Relaxed structures from a DFT study of Hf(NMe2)4 adsorbed on GaN(0001), with OH on three in four of the top Ga atoms and H2O on the rest

They can include metastable forms and reference structures, such as a clean host or a free molecule. Learned potentials proposed many of the starting structures, and made any amorphous part.

A slab (C8Ga48H48HfN52O12), relaxed in r2SCAN+rVV10 with the first 57 atoms held:
169
Lattice="11.0056 0 0 -5.5028 9.5311 0 0 0 36" pbc="T T F"
H 1.828 0.011 5
H -0.904 1.588 5.001
H 1.827 3.166 5.001
H 7.331 3.188 5
H 4.599 4.765 5.001
H 7.33 6.343 5
H 1.828 6.365 5.001
H -0.904 7.942 5.001
H 1.827 9.52 5.001
N 7.339 0.003 6.021
N 4.586 1.588 5.954
N 10.085 1.588 6.021
N 1.836 3.18 6.021
N 7.339 3.174 6.02
N -0.917 4.766 5.954
N 4.582 4.765 6.021
N -3.667 6.357 6.02
N 1.836 6.351 6.021
N -0.921 7.942 6.021
N 4.586 7.942 5.954
N -3.667 9.528 6.02
Ga 3.708 0.068 6.604
Ga 0.917 1.588 6.64
Ga 6.341 1.589 6.604
Ga 3.708 3.109 6.604
Ga -1.795 3.245 6.604
Ga 0.839 4.766 6.604
Ga 6.42 4.765 6.64
Ga -1.795 6.286 6.604
Ga 3.708 6.422 6.604
Ga 0.917 7.942 6.64
Ga 6.342 7.943 6.604
Ga 3.708 9.463 6.603
N 3.668 0 8.56
N 9.171 0 8.56
N 0.917 1.589 8.56
N 6.42 1.589 8.56
N -1.834 3.177 8.56
N 3.668 3.177 8.56
N 0.917 4.766 8.56
N 6.42 4.766 8.56
N -1.834 6.354 8.56
N 3.668 6.354 8.56
N -4.586 7.943 8.56
N 0.917 7.943 8.56
Ga 1.834 0 9.198
Ga 7.337 0 9.198
Ga -0.917 1.589 9.198
Ga 4.586 1.589 9.198
Ga 1.834 3.177 9.198
Ga 7.337 3.177 9.198
Ga -0.917 4.766 9.198
Ga 4.586 4.766 9.198
Ga -3.668 6.354 9.198
Ga 1.834 6.354 9.198
Ga -0.917 7.943 9.198
Ga 4.586 7.943 9.198
N -0.913 1.602 11.133
N 1.835 3.176 11.147
N 7.336 3.162 11.143
N -0.916 4.773 11.142
N 4.589 4.769 11.142
N 7.34 6.341 11.132
N 1.827 6.352 11.144
N -0.91 7.943 11.144
N 4.582 7.954 11.135
N -3.668 9.525 11.131
N 1.826 9.524 11.148
N 4.585 1.59 11.151
Ga 9.168 0.022 11.773
Ga 0.918 1.577 11.777
Ga 6.415 1.578 11.816
Ga -1.833 3.191 11.794
Ga 3.673 3.179 11.785
Ga 0.909 4.764 11.799
Ga 6.431 4.752 11.782
Ga -1.833 6.359 11.799
Ga 3.664 6.365 11.765
Ga 0.917 7.936 11.819
Ga 6.423 7.931 11.763
Ga -1.836 9.527 11.79
N 9.181 0.043 13.711
N 0.931 1.569 13.71
N -1.834 3.202 13.728
N 6.431 4.736 13.717
N -1.844 6.365 13.737
N 3.674 6.38 13.708
N 6.417 7.916 13.693
N -1.848 9.527 13.726
N 6.403 1.559 13.778
N 3.676 3.199 13.754
N 0.91 4.751 13.757
N 0.923 7.918 13.771
Ga 1.83 3.163 14.301
Ga 4.609 4.792 14.285
Ga 4.591 7.975 14.264
Ga -0.9 1.629 14.364
Ga 4.56 1.576 14.392
Ga 7.349 3.151 14.396
Ga -0.937 4.782 14.422
Ga 1.845 6.33 14.404
Ga 7.332 6.341 14.366
Ga -0.93 7.948 14.398
Ga -3.677 9.504 14.361
Ga 1.855 9.509 14.401
O 4.238 1.645 16.214
O -0.621 1.869 16.17
O 1.894 2.874 16.225
O 7.545 3.12 16.212
O 4.678 5.071 16.197
O -0.928 5.184 16.209
O 2.304 6.134 16.173
O 7.021 6.306 16.192
O -0.98 8.157 16.22
O 4.646 8.242 16.187
O -3.988 9.375 16.181
O 2.224 9.378 16.206
H 2.724 2.323 16.42
H 3.823 5.569 16.414
H 5.518 5.606 16.39
H 3.811 8.751 16.416
H 5.498 8.769 16.371
H 1.067 2.371 16.458
H -3.406 8.691 16.547
H 4.28 0.744 16.573
H 9.567 2.196 16.574
H 6.838 2.618 16.634
H 7.665 5.706 16.597
H -0.951 7.274 16.621
H 1.531 8.884 16.663
H -0.955 4.443 16.834
H 1.637 5.81 16.799
H 7.811 4.438 18.195
H 0.949 7.688 18.315
H 0.87 1.216 18.385
H 8.57 2.064 18.398
H 3.272 6.721 18.362
H 2.619 1.042 18.474
H -2.116 5.741 18.722
N -1.371 3.795 19.038
C -2.474 4.738 18.967
H 3.483 5.074 18.977
C 1.722 1.268 19.067
N 1.519 5.807 19.116
C 2.956 6.016 19.142
C 0.799 7.062 19.208
C 9.139 2.442 19.259
H -0.28 6.892 19.298
H 9.963 1.741 19.435
N 1.822 2.565 19.697
Hf 0.526 4.13 19.741
H 1.613 0.459 19.807
H 7.989 4.793 19.924
H 3.916 2.518 19.994
H 8.47 2.393 20.132
H 3.288 6.435 20.106
H 1.112 7.652 20.082
C 2.982 2.644 20.563
H 3.034 3.616 21.065
H 2.963 1.873 21.347
N 0.21 4.611 21.696
H -1.61 3.571 21.855
H 1.962 5.753 21.904
C -0.916 4.143 22.475
C 1.133 5.373 22.507
H -1.478 4.981 22.916
H 0.64 6.241 22.972
H -0.599 3.495 23.306
H 1.56 4.77 23.324

A slab (C8Ga48H48HfN52O12), relaxed in r2SCAN+rVV10 with the first 57 atoms held:
169
Lattice="11.0056 0 0 -5.5028 9.5311 0 0 0 36" pbc="T T F"
H 1.828 0.011 5
H -0.904 1.588 5.001
H 1.827 3.166 5.001
H 7.331 3.188 5
H 4.599 4.765 5.001
H 7.33 6.343 5
H 1.828 6.365 5.001
H -0.904 7.942 5.001
H 1.827 9.52 5.001
N 7.339 0.003 6.021
N 4.586 1.588 5.954
N 10.085 1.588 6.021
N 1.836 3.18 6.021
N 7.339 3.174 6.02
N -0.917 4.766 5.954
N 4.582 4.765 6.021
N -3.667 6.357 6.02
N 1.836 6.351 6.021
N -0.921 7.942 6.021
N 4.586 7.942 5.954
N -3.667 9.528 6.02
Ga 3.708 0.068 6.604
Ga 0.917 1.588 6.64
Ga 6.341 1.589 6.604
Ga 3.708 3.109 6.604
Ga -1.795 3.245 6.604
Ga 0.839 4.766 6.604
Ga 6.42 4.765 6.64
Ga -1.795 6.286 6.604
Ga 3.708 6.422 6.604
Ga 0.917 7.942 6.64
Ga 6.342 7.943 6.604
Ga 3.708 9.463 6.603
N 3.668 0 8.56
N 9.171 0 8.56
N 0.917 1.589 8.56
N 6.42 1.589 8.56
N -1.834 3.177 8.56
N 3.668 3.177 8.56
N 0.917 4.766 8.56
N 6.42 4.766 8.56
N -1.834 6.354 8.56
N 3.668 6.354 8.56
N -4.586 7.943 8.56
N 0.917 7.943 8.56
Ga 1.834 0 9.198
Ga 7.337 0 9.198
Ga -0.917 1.589 9.198
Ga 4.586 1.589 9.198
Ga 1.834 3.177 9.198
Ga 7.337 3.177 9.198
Ga -0.917 4.766 9.198
Ga 4.586 4.766 9.198
Ga -3.668 6.354 9.198
Ga 1.834 6.354 9.198
Ga -0.917 7.943 9.198
Ga 4.586 7.943 9.198
N 1.843 0.001 11.148
N -0.908 1.593 11.14
N 4.581 1.591 11.149
N 1.831 3.167 11.14
N 7.347 3.18 11.143
N -0.915 4.769 11.14
N 4.592 4.756 11.14
N 7.328 6.349 11.136
N 1.835 6.364 11.133
N -0.921 7.946 11.15
N 4.584 7.948 11.138
N 1.818 9.526 11.135
Ga 3.675 0.007 11.811
Ga 9.155 0.012 11.763
Ga 0.921 1.58 11.808
Ga 6.42 1.594 11.787
Ga -1.822 3.18 11.799
Ga 3.66 3.178 11.802
Ga 0.926 4.768 11.772
Ga 6.424 4.758 11.802
Ga 3.672 6.347 11.762
Ga -1.844 6.351 11.78
Ga -4.584 7.943 11.771
Ga 0.91 7.94 11.806
N 9.141 0.015 13.693
N 6.423 1.601 13.715
N 0.943 4.778 13.695
N 6.432 4.757 13.747
N -1.865 6.351 13.718
N 3.682 6.351 13.698
N 6.41 7.942 13.72
N 3.68 0.013 13.786
N 0.928 1.558 13.758
N -1.797 3.184 13.752
N 3.647 3.191 13.75
N 0.896 7.932 13.761
Ga 4.565 7.959 14.236
Ga -0.887 4.79 14.347
Ga 1.851 6.348 14.349
Ga 7.314 0.015 14.389
Ga 4.602 1.627 14.39
Ga 10.09 1.575 14.373
Ga 1.812 3.181 14.393
Ga 7.369 3.167 14.388
Ga 4.597 4.768 14.369
Ga 7.323 6.355 14.37
Ga -0.943 7.932 14.366
Ga -3.658 9.507 14.389
O -0.632 5.124 16.146
O 4.234 8.063 16.142
O 10.211 1.321 16.212
O 4.758 1.779 16.223
O 7.599 3.14 16.205
O 1.545 3.273 16.21
O 4.743 4.799 16.213
O 2.297 6.432 16.165
O 7.183 6.468 16.246
O -1.223 7.66 16.215
O -3.644 9.22 16.25
O 1.806 9.516 16.216
H -0.868 6.723 16.332
H 3.384 7.497 16.309
H 0.14 4.587 16.418
H 4.055 9.001 16.383
H 6.672 0.641 16.53
H 0.958 2.546 16.47
H 4.528 2.694 16.459
H 6.435 5.89 16.495
H 1.018 0.009 16.607
H 9.427 1.729 16.613
H 6.76 2.901 16.619
H 3.907 5.136 16.573
H 1.553 6.583 16.758
H -2.732 4.819 17.338
H 3.524 0.818 17.391
Hf -2.699 7.686 17.824
H 0.523 8.044 17.778
H 5.184 6.933 17.971
N 3.27 0.513 18.338
H 1.196 1.012 18.345
H 6.166 4.919 18.305
N -2.733 5.146 18.306
H 2.299 2.402 18.417
H -1.579 3.4 18.613
H 5.344 0.486 18.696
H -0.663 4.925 18.651
C 2.14 1.373 18.751
H 0.895 6.615 18.792
C 0.363 7.588 18.756
C -1.597 4.449 18.932
C 7.03 4.635 18.902
C 5.33 7.419 18.931
H 7.048 3.539 18.971
H 4.645 8.282 18.97
N -1.041 7.428 19.057
N -4.299 7.829 19.117
C 4.441 0.873 19.156
H 4.53 1.963 19.234
H 0.874 8.226 19.495
H 5.011 6.724 19.723
H 2.063 1.362 19.837
H 6.912 5.047 19.906
H -1.701 4.476 20.016
H 4.344 0.454 20.158
C -1.177 7.046 20.447
C -4.159 8.382 20.452
H -3.158 8.778 20.624
H -4.879 9.195 20.624
H -0.476 6.242 20.714
H -2.184 6.692 20.675
H -0.955 7.885 21.131
H -4.35 7.617 21.221

The free adsorbate (C8H24HfN4), relaxed in r2SCAN+rVV10:
37
C8H24HfN4
Hf 0.004 0.026 -0.037
C 2.458 -1.153 -1.49
N 1.493 -1.309 -0.423
C 1.774 -2.474 0.388
H 3.485 -1.059 -1.103
H 2.45 -2.015 -2.174
H 2.241 -0.259 -2.08
H 1.737 -3.4 -0.207
H 1.046 -2.569 1.198
H 2.774 -2.423 0.846
C -0.109 2.777 -1.647
N 0.533 1.856 -0.739
C 1.813 2.344 -0.268
H 0.509 2.968 -2.537
H -1.065 2.373 -1.985
H -0.3 3.751 -1.171
H 2.29 1.611 0.396
H 1.717 3.283 0.297
H 2.513 2.528 -1.098
C -1.91 -1.739 -1.867
N -1.672 -0.629 -0.975
C -2.891 0.086 -0.653
H -0.976 -2.261 -2.08
H -2.34 -1.406 -2.824
H -2.616 -2.465 -1.434
H -2.688 0.909 0.044
H -3.361 0.521 -1.547
H -3.637 -0.568 -0.174
C -1.147 -0.959 2.603
N -0.379 0.092 1.969
C 0.007 1.116 2.913
H -1.465 -1.706 1.869
H -0.568 -1.481 3.38
H -2.056 -0.566 3.085
H 0.573 1.908 2.416
H -0.869 1.583 3.388
H 0.635 0.711 3.721
